Relaxed structures: P-6m2 NbN(10-10) on P3m1 CuScS2(11-20)

9 cells of NbN(10-10) on 2 of CuScS2(11-20), with [0001] along [1-101]; the film is strained by +4.7% and −3.3% in the plane and −0.3% along its normal. The learned potential PET-MAD placed the film on the substrate, for up to three pairs of terminations. DFT then relaxed up to 6 Å on each side of the interface, with the rest of the substrate held and the rest of the film rigid, and the same atoms of each slab alone.

The interface (24 Cu, 45 N, 45 Nb, 48 S and 24 Sc atoms), relaxed in r2SCAN+rVV10:
186
Lattice="5.9824 6.4514 0 -5.9824 6.4514 0 0 0 48" pbc="T T F"
S 2.244 3.056 7.211
S 2.244 9.508 7.211
S -1.03 5.465 7.285
S 4.952 5.466 7.285
Sc -2.444 7.496 7.66
Sc 3.538 7.496 7.66
Cu 0.232 3.691 7.872
Cu 0.232 10.143 7.872
Sc -2.484 4.257 9.04
Sc 3.498 4.257 9.04
S -0.861 2.169 9.207
Cu -0.111 6.39 9.158
Cu 5.872 6.39 9.158
S -0.861 8.62 9.207
S -3.842 6.4 9.296
S 2.14 6.4 9.296
Cu -0.035 3.249 11.097
S 2.211 3.226 11.063
S -0.929 5.377 11.088
Sc -2.447 7.525 11.14
Sc 3.535 7.525 11.14
Cu -0.035 9.701 11.097
S 2.211 9.678 11.063
S -0.929 11.828 11.088
S -0.899 2.151 12.937
Sc -2.453 4.301 12.937
Sc 3.53 4.301 12.937
S -3.802 6.451 12.937
Cu -0.07 6.451 12.937
S 2.18 6.451 12.937
Cu 5.912 6.451 12.937
S -0.899 8.602 12.937
Cu -0.07 3.226 14.8
S 2.18 3.226 14.8
S -0.899 5.376 14.8
Sc -2.453 7.527 14.8
Sc 3.53 7.527 14.8
Cu -0.07 9.677 14.8
S 2.18 9.677 14.8
S -0.899 11.828 14.8
S -0.899 2.151 16.662
Sc -2.453 4.301 16.662
Sc 3.53 4.301 16.662
S -3.802 6.451 16.662
Cu -0.07 6.451 16.662
S 2.18 6.451 16.662
Cu 5.912 6.451 16.662
S -0.899 8.602 16.662
Cu -0.07 3.226 18.524
S 2.18 3.226 18.524
S -0.899 5.376 18.524
Sc -2.453 7.527 18.524
Sc 3.53 7.527 18.524
Cu -0.07 9.677 18.524
S 2.18 9.677 18.524
S -0.899 11.828 18.524
S -0.899 2.151 20.387
Sc -2.453 4.301 20.387
Sc 3.53 4.301 20.387
S -3.802 6.451 20.387
Cu -0.07 6.451 20.387
S 2.18 6.451 20.387
Cu 5.912 6.451 20.387
S -0.899 8.602 20.387
Cu -0.07 3.226 22.249
S 2.18 3.226 22.249
S -0.899 5.376 22.249
Sc -2.453 7.527 22.249
Sc 3.53 7.527 22.249
Cu -0.07 9.677 22.249
S 2.18 9.677 22.249
S -0.899 11.828 22.249
S -0.898 2.103 24.029
Sc -2.421 4.304 24.081
Sc 3.529 4.314 24.102
S -3.811 6.412 24.059
Cu -0.066 6.441 24.147
S -0.899 8.608 24.066
Cu 5.909 6.392 24.153
S 2.196 6.457 24.166
Cu -0.01 3.262 25.753
Sc -2.474 7.549 25.91
S 2.153 9.616 25.903
Cu -0.072 9.702 25.934
S 2.213 3.287 25.985
S -0.91 5.375 26.03
Sc 3.67 7.584 25.983
S -0.835 11.879 26.109
S -0.887 2.3 27.561
S -0.921 8.494 27.636
Sc -2.66 4.287 27.739
S -3.76 6.473 27.716
Sc -2.173 10.548 27.777
Cu -0.031 0.2 28.022
Cu -0.312 6.256 28.087
S 2.105 6.191 28.187
N -3.422 4.252 29.851
N -1.404 6.396 29.897
N 2.489 6.451 29.887
N -3.472 8.685 29.946
N -1.519 10.762 29.865
N -5.552 6.442 29.951
N 0.576 8.633 30.038
N -1.508 2.154 30.142
N 0.499 4.278 30.066
Nb -3.459 6.477 30.467
Nb -1.464 8.612 30.533
Nb 0.513 2.172 30.604
Nb 0.519 10.738 30.593
Nb -1.446 4.284 30.704
Nb 2.477 4.263 30.674
Nb 0.496 6.465 30.677
Nb 4.519 6.484 30.654
Nb 2.508 8.64 30.68
N -4.466 5.386 32.285
N 3.503 5.381 32.33
N -2.472 7.527 32.28
N -0.483 9.702 32.319
N -0.473 1.063 32.365
N 1.517 3.212 32.365
N -2.479 3.256 32.386
N -0.484 5.401 32.376
N 1.517 7.526 32.362
Nb -0.477 3.229 33.222
Nb -2.489 5.397 33.186
Nb 1.518 5.381 33.215
Nb -4.456 7.526 33.175
Nb -0.488 7.538 33.192
Nb 3.511 7.533 33.218
Nb -2.466 9.677 33.189
Nb 1.502 9.694 33.201
Nb -0.475 11.835 33.186
N -1.478 2.158 34.895
N -3.472 4.309 34.895
N 0.516 4.309 34.895
N -5.466 6.459 34.895
N -1.478 6.459 34.895
N 2.51 6.459 34.895
N -3.472 8.61 34.895
N 0.516 8.61 34.895
N -1.478 10.76 34.895
Nb 0.519 2.157 35.754
Nb -1.475 4.308 35.754
Nb 2.513 4.308 35.754
Nb -3.469 6.458 35.754
Nb 0.519 6.458 35.754
Nb 4.507 6.458 35.754
Nb -1.475 8.609 35.754
Nb 2.513 8.609 35.754
Nb 0.519 10.759 35.754
N -0.477 1.081 37.442
N -2.471 3.232 37.442
N 1.517 3.232 37.442
N -4.465 5.382 37.442
N -0.477 5.382 37.442
N 3.511 5.382 37.442
N -2.471 7.533 37.442
N 1.517 7.533 37.442
N -0.477 9.683 37.442
Nb -0.476 3.234 38.312
Nb -2.47 5.384 38.312
Nb 1.518 5.384 38.312
Nb -4.464 7.535 38.312
Nb -0.476 7.535 38.312
Nb 3.512 7.535 38.312
Nb -2.47 9.685 38.312
Nb 1.518 9.685 38.312
Nb -0.476 11.836 38.312
N -1.473 2.16 39.987
N -3.467 4.31 39.987
N 0.521 4.31 39.987
N -5.461 6.461 39.987
N -1.473 6.461 39.987
N 2.515 6.461 39.987
N -3.467 8.611 39.987
N 0.521 8.611 39.987
N -1.473 10.762 39.987
Nb 0.52 2.164 40.829
Nb -1.474 4.315 40.829
Nb 2.514 4.315 40.829
Nb -3.469 6.465 40.829
Nb 0.52 6.465 40.829
Nb 4.508 6.465 40.829
Nb -1.474 8.616 40.829
Nb 2.514 8.616 40.829
Nb 0.52 10.766 40.829

The strained slab of P-6m2 NbN(10-10) alone (45 N and 45 Nb atoms), relaxed in r2SCAN+rVV10:
90
Lattice="5.9824 6.4514 0 -5.9824 6.4514 0 0 0 24" pbc="T T F"
N -1.472 2.167 6.569
N -3.466 4.318 6.569
N 0.522 4.318 6.568
N -5.46 6.469 6.569
N -1.472 6.469 6.568
N 2.516 6.468 6.569
N -3.466 8.619 6.568
N 0.522 8.619 6.569
N -1.472 10.769 6.569
Nb 0.522 2.168 7.178
Nb -1.472 4.319 7.178
Nb 2.516 4.319 7.178
Nb -3.466 6.469 7.178
Nb 0.522 6.469 7.178
Nb 4.51 6.469 7.178
Nb -1.472 8.62 7.178
Nb 2.516 8.62 7.178
Nb 0.522 10.77 7.178
N -0.475 1.093 8.935
N -2.469 3.244 8.935
N 1.519 3.244 8.935
N -4.463 5.394 8.935
N -0.475 5.394 8.935
N 3.514 5.394 8.935
N -2.469 7.545 8.935
N 1.52 7.545 8.935
N -0.475 9.695 8.935
Nb -0.474 3.243 9.789
Nb -2.469 5.394 9.789
Nb 1.52 5.394 9.789
Nb -4.463 7.544 9.789
Nb -0.474 7.544 9.789
Nb 3.514 7.544 9.789
Nb -2.469 9.695 9.789
Nb 1.52 9.695 9.789
Nb -0.475 11.845 9.789
N -1.473 2.169 11.492
N -3.467 4.32 11.492
N 0.521 4.32 11.492
N -5.461 6.47 11.492
N -1.473 6.47 11.492
N 2.515 6.47 11.492
N -3.467 8.621 11.492
N 0.521 8.621 11.492
N -1.473 10.771 11.492
Nb 0.524 2.168 12.351
Nb -1.47 4.319 12.351
Nb 2.518 4.319 12.351
Nb -3.464 6.469 12.351
Nb 0.524 6.469 12.351
Nb 4.512 6.469 12.351
Nb -1.47 8.62 12.351
Nb 2.518 8.62 12.351
Nb 0.524 10.77 12.351
N -0.472 1.092 14.039
N -2.466 3.243 14.039
N 1.522 3.243 14.039
N -4.46 5.393 14.039
N -0.472 5.393 14.039
N 3.516 5.393 14.039
N -2.466 7.544 14.039
N 1.522 7.544 14.039
N -0.472 9.694 14.039
Nb -0.471 3.245 14.909
Nb -2.465 5.395 14.909
Nb 1.523 5.395 14.909
Nb -4.459 7.546 14.909
Nb -0.471 7.546 14.909
Nb 3.517 7.546 14.909
Nb -2.465 9.696 14.909
Nb 1.523 9.696 14.909
Nb -0.471 11.847 14.909
N -1.468 2.171 16.584
N -3.462 4.321 16.584
N 0.526 4.321 16.584
N -5.457 6.472 16.584
N -1.468 6.472 16.584
N 2.52 6.472 16.584
N -3.462 8.622 16.584
N 0.526 8.622 16.584
N -1.468 10.773 16.584
Nb 0.525 2.175 17.426
Nb -1.47 4.326 17.426
Nb 2.519 4.326 17.426
Nb -3.464 6.476 17.426
Nb 0.525 6.476 17.426
Nb 4.513 6.476 17.426
Nb -1.47 8.627 17.426
Nb 2.519 8.627 17.426
Nb 0.525 10.777 17.426
